Relaxed structures from a DFT study of one Li atom on free-standing monolayer 1H-MoS2 with Re in place of one Mo

They can include metastable forms and reference structures, such as a clean host or a free molecule. Learned potentials proposed many of the starting structures, and made any amorphous part.

A slab (LiMo26ReS54), relaxed in r2SCAN+rVV10:
82
Lattice="14.2758 8.2421 0 -14.2758 8.2421 0 0 0 17" pbc="T T F"
S -3.188 1.84 6.192
S -0.003 1.821 6.237
S 3.185 1.839 6.192
S -7.936 4.58 6.191
S -4.764 4.585 6.192
S -1.593 4.581 6.191
S 1.59 4.579 6.192
S 4.762 4.584 6.191
S 7.933 4.581 6.192
S -12.699 7.331 6.237
S -9.516 7.33 6.193
S -6.346 7.327 6.187
S -3.175 7.327 6.186
S -0.002 7.323 6.191
S 3.172 7.326 6.185
S 6.344 7.326 6.186
S 9.514 7.33 6.192
S 12.7 7.333 6.239
S -7.926 10.075 6.193
S -4.76 10.074 6.188
S -1.59 10.068 6.192
S 1.588 10.067 6.192
S 4.757 10.073 6.186
S 7.924 10.074 6.193
S -3.171 12.816 6.192
S 0 12.804 6.192
S 3.17 12.816 6.193
Mo -4.77 2.753 7.749
Mo 4.767 2.753 7.749
Mo -9.521 5.496 7.747
Mo -6.348 5.499 7.742
Mo -3.174 5.503 7.744
Mo -0.002 5.492 7.746
Mo 3.172 5.501 7.743
Mo 6.346 5.499 7.743
Mo 9.519 5.497 7.747
Mo -7.926 8.239 7.744
Mo -4.76 8.242 7.741
Mo -1.59 8.238 7.742
Mo 1.587 8.238 7.742
Mo 4.757 8.241 7.74
Mo 7.924 8.238 7.744
Mo -6.341 10.99 7.743
Mo -3.18 10.985 7.744
Mo -0.001 10.977 7.749
Mo 3.178 10.984 7.744
Mo 6.339 10.989 7.742
Re 0.004 0.002 7.757
Mo -1.628 2.767 7.753
Mo 1.623 2.762 7.753
Mo -11.071 8.267 7.755
Mo 11.066 8.269 7.754
Mo -1.581 13.693 7.754
Mo 1.581 13.694 7.754
S -3.198 1.846 9.312
S -0.003 1.845 9.279
S 3.195 1.845 9.312
S -7.932 4.579 9.295
S -4.766 4.591 9.297
S -1.596 4.593 9.302
S 1.594 4.591 9.3
S 4.764 4.59 9.297
S 7.93 4.58 9.295
S -12.679 7.319 9.279
S -9.504 7.327 9.302
S -6.343 7.327 9.297
S -3.176 7.329 9.298
S -0.001 7.326 9.294
S 3.173 7.328 9.297
S 6.34 7.327 9.297
S 9.502 7.327 9.303
S 12.68 7.322 9.277
S -7.92 10.074 9.298
S -4.761 10.07 9.298
S -1.594 10.062 9.298
S 1.592 10.062 9.297
S 4.759 10.069 9.297
S 7.917 10.074 9.296
S -3.18 12.808 9.302
S -0.001 12.792 9.312
S 3.179 12.807 9.302
Li -0.001 0.001 10.815

A slab (LiMo26ReS54), relaxed in r2SCAN+rVV10:
82
Lattice="14.2758 8.2421 0 -14.2758 8.2421 0 0 0 17" pbc="T T F"
S 1.565 4.54 6.235
S -7.92 4.572 6.235
S -4.762 4.599 6.237
S -1.599 4.59 6.221
S 4.744 4.566 6.235
S 7.928 4.587 6.244
S -12.605 7.283 6.183
S -9.489 7.318 6.239
S -6.331 7.337 6.234
S -3.169 7.343 6.235
S -0.008 7.319 6.241
S 3.152 7.306 6.235
S 6.322 7.315 6.234
S 9.482 7.326 6.221
S -11.108 10.054 6.238
S -7.927 10.076 6.236
S -4.747 10.094 6.242
S -1.582 10.087 6.246
S 1.578 10.072 6.241
S 4.749 10.059 6.236
S 7.906 10.064 6.24
S 11.055 10.1 6.232
S 3.196 12.807 6.239
S -0.051 1.744 6.306
S 12.719 7.413 6.317
S 0.014 12.84 6.259
S -3.157 12.854 6.256
Mo 1.575 2.714 7.792
Mo -4.79 2.765 7.793
Mo -1.681 2.794 7.796
Mo -9.494 5.485 7.794
Mo -6.341 5.505 7.79
Mo -3.165 5.515 7.792
Mo -0.014 5.477 7.792
Mo 3.152 5.472 7.789
Mo 6.326 5.49 7.792
Mo 9.507 5.519 7.802
Mo -11.083 8.208 7.799
Mo -7.914 8.245 7.792
Mo -1.588 8.248 7.798
Mo 1.578 8.233 7.793
Mo 4.739 8.225 7.791
Mo 7.904 8.222 7.797
Mo -4.75 8.257 7.793
Mo 10.981 8.301 7.801
Mo -9.523 10.977 7.791
Mo -6.344 10.996 7.794
Mo -3.161 11.001 7.804
Mo 0.003 10.991 7.804
Mo 3.174 10.978 7.795
Mo 6.332 10.981 7.791
Mo -1.575 13.768 7.802
Mo 1.644 13.755 7.803
Re 0.21 16.35 7.802
S -0.041 1.756 9.287
S 1.567 4.542 9.345
S -7.917 4.572 9.347
S -4.764 4.601 9.345
S 4.741 4.566 9.345
S 7.916 4.584 9.347
S -9.482 7.318 9.35
S -6.332 7.334 9.348
S -0.004 7.314 9.346
S 3.154 7.304 9.346
S 12.715 7.44 9.292
S -11.106 10.061 9.349
S -7.93 10.076 9.348
S 4.752 10.057 9.348
S 7.904 10.069 9.346
S -3.227 1.869 9.36
S -1.598 4.595 9.365
S -12.596 7.285 9.424
S -3.172 7.338 9.353
S 6.316 7.314 9.352
S 9.474 7.33 9.379
S -4.757 10.085 9.351
S -1.582 10.075 9.356
S 1.588 10.062 9.351
S -3.178 12.843 9.357
S 0.035 12.827 9.357
S 3.208 12.803 9.353
Li -1.554 13.858 10.818

A slab (LiMo26ReS54), relaxed in r2SCAN+rVV10:
82
Lattice="14.2758 8.2421 0 -14.2758 8.2421 0 0 0 17" pbc="T T F"
S -0.001 1.919 6.136
S -3.158 1.833 6.194
S 3.156 1.834 6.194
S -4.763 4.578 6.186
S -1.592 4.603 6.188
S 1.59 4.603 6.188
S 4.761 4.578 6.186
S -9.554 7.33 6.194
S -6.367 7.323 6.186
S -3.188 7.329 6.186
S -0.001 7.335 6.188
S 3.186 7.329 6.186
S 6.365 7.323 6.187
S 9.551 7.33 6.194
S -7.946 10.071 6.189
S -4.776 10.066 6.185
S -1.601 10.059 6.196
S 1.599 10.059 6.196
S 4.774 10.065 6.185
S 7.944 10.071 6.19
S -6.34 12.82 6.191
S -3.187 12.8 6.176
S -0.001 12.769 6.201
S 3.185 12.8 6.176
S 6.338 12.82 6.191
S -1.503 15.559 6.269
S 1.5 15.559 6.269
Mo -4.749 2.75 7.746
Mo -1.565 2.78 7.749
Mo 1.562 2.78 7.748
Mo 4.747 2.75 7.745
Mo -6.351 5.493 7.742
Mo -3.183 5.504 7.742
Mo -0.001 5.513 7.744
Mo 3.18 5.504 7.742
Mo 6.349 5.493 7.742
Mo -7.952 8.239 7.745
Mo -4.779 8.239 7.742
Mo -1.599 8.235 7.745
Mo 1.597 8.235 7.745
Mo 4.777 8.239 7.742
Mo 7.95 8.239 7.745
Mo -6.354 10.983 7.743
Mo -3.201 10.981 7.749
Mo 3.198 10.981 7.749
Mo 6.352 10.983 7.744
Mo -4.747 13.733 7.748
Mo 4.745 13.733 7.748
Re -0.001 0.239 7.75
Mo -11.122 8.252 7.755
Mo 11.119 8.251 7.755
Mo -0.001 10.945 7.756
Mo -1.606 13.623 7.755
Mo 1.603 13.623 7.755
S -1.513 15.569 9.244
S 1.511 15.57 9.244
S -3.164 1.846 9.304
S 3.161 1.846 9.303
S -4.763 4.582 9.299
S -1.594 4.609 9.3
S 1.591 4.609 9.3
S 4.761 4.581 9.299
S -9.54 7.329 9.303
S -6.364 7.322 9.298
S -3.191 7.327 9.299
S -0.001 7.333 9.3
S 3.188 7.327 9.299
S 6.362 7.322 9.298
S 9.538 7.329 9.303
S -1.61 10.048 9.301
S 1.608 10.048 9.302
S -7.944 10.072 9.298
S -4.781 10.061 9.303
S 4.779 10.061 9.303
S 7.942 10.072 9.299
S -6.346 12.818 9.296
S -3.201 12.795 9.327
S -0.001 12.752 9.318
S 3.199 12.795 9.327
S 6.344 12.818 9.296
S -0.001 1.93 9.365
Li 0 14.622 10.864

A slab (LiMo26ReS54), relaxed in r2SCAN+rVV10:
82
Lattice="14.2758 8.2421 0 -14.2758 8.2421 0 0 0 17" pbc="T T F"
S -3.156 1.845 6.945
S 3.154 1.845 6.945
S -0.001 1.995 6.866
S -7.887 4.558 6.941
S -4.745 4.579 6.938
S -1.592 4.637 6.939
S 1.59 4.637 6.939
S 4.742 4.579 6.938
S 7.885 4.558 6.941
S -9.534 7.317 6.946
S -6.364 7.311 6.939
S -3.188 7.339 6.94
S 3.186 7.338 6.939
S 6.362 7.311 6.939
S 9.532 7.317 6.946
S -0.001 7.356 6.942
S -4.807 10.037 6.939
S 4.805 10.037 6.939
S -7.962 10.06 6.944
S -1.604 10.07 6.945
S 1.602 10.07 6.945
S 7.96 10.06 6.944
S -3.313 12.734 6.87
S 3.31 12.734 6.87
S -0.001 12.813 6.993
S -1.54 15.573 7.022
S 1.538 15.573 7.022
Re -0.001 0.364 8.5
Mo -4.738 2.754 8.5
Mo -1.566 2.819 8.5
Mo 1.563 2.819 8.5
Mo 4.736 2.754 8.5
Mo -6.327 5.485 8.499
Mo -3.178 5.518 8.499
Mo -0.001 5.538 8.5
Mo 3.176 5.518 8.499
Mo 6.324 5.485 8.499
Mo -7.95 8.226 8.499
Mo -4.788 8.224 8.499
Mo 4.786 8.224 8.499
Mo 7.948 8.226 8.5
Mo -11.106 8.258 8.5
Mo -1.602 8.251 8.5
Mo 1.6 8.251 8.5
Mo 11.103 8.258 8.5
Mo -6.381 10.969 8.5
Mo -3.235 10.954 8.5
Mo -0.001 10.956 8.5
Mo 3.232 10.954 8.5
Mo 6.379 10.969 8.499
Mo -1.857 13.554 8.5
Mo 1.855 13.554 8.5
Mo -4.804 13.703 8.5
Mo 4.802 13.702 8.5
Li -0.001 14.684 8.504
S -0.001 12.813 10.007
S -1.541 15.573 9.979
S 1.539 15.573 9.979
S -3.157 1.846 10.055
S 3.154 1.846 10.055
S -0.001 1.996 10.134
S -7.887 4.558 10.058
S -4.745 4.58 10.061
S -1.593 4.637 10.06
S 1.59 4.637 10.06
S 4.742 4.58 10.061
S 7.885 4.558 10.058
S -9.534 7.317 10.053
S -6.364 7.311 10.059
S -3.188 7.338 10.059
S 3.186 7.338 10.059
S 6.362 7.311 10.059
S 9.532 7.317 10.053
S -0.001 7.356 10.057
S -4.808 10.037 10.06
S 4.805 10.037 10.06
S -7.962 10.06 10.055
S -1.604 10.069 10.054
S 1.602 10.069 10.054
S 7.96 10.06 10.055
S -3.313 12.734 10.13
S 3.311 12.734 10.13
